Relaxed crystal structures

Sc2Te3 (P63/mcm), relaxed in r2SCAN+rVV10:
{"group": "P6_3/mcm", "cell": {"a": 7.055, "c": 6.905}, "sites": [["Sc", "4d", "1/3", "2/3", 0], ["Te", "6g", 0.3304, 0, 0.25]]}

Y2Te3 (Ia-3), relaxed in r2SCAN+rVV10:
{"group": "Ia-3", "cell": {"a": 14.177}, "sites": [["Y", "8b", 0.25, 0.25, 0.25], ["Y", "24d", 0.9452, 0, 0.25], ["Te", "48e", 0.3961, 0.1649, 0.3842]]}

Y2Se3 (Pnma), relaxed in r2SCAN+rVV10:
{"group": "Pnma", "cell": {"a": 7.64, "b": 4.02, "c": 15.869}, "sites": [["Y", "4c", 0.7688, 0.25, 0.5418], ["Y", "4c", 0.1352, 0.25, 0.2041], ["Se", "4c", 0.0076, 0.25, 0.3924], ["Se", "4c", 0.3798, 0.25, 0.5677], ["Se", "4c", 0.6552, 0.25, 0.7179]]}
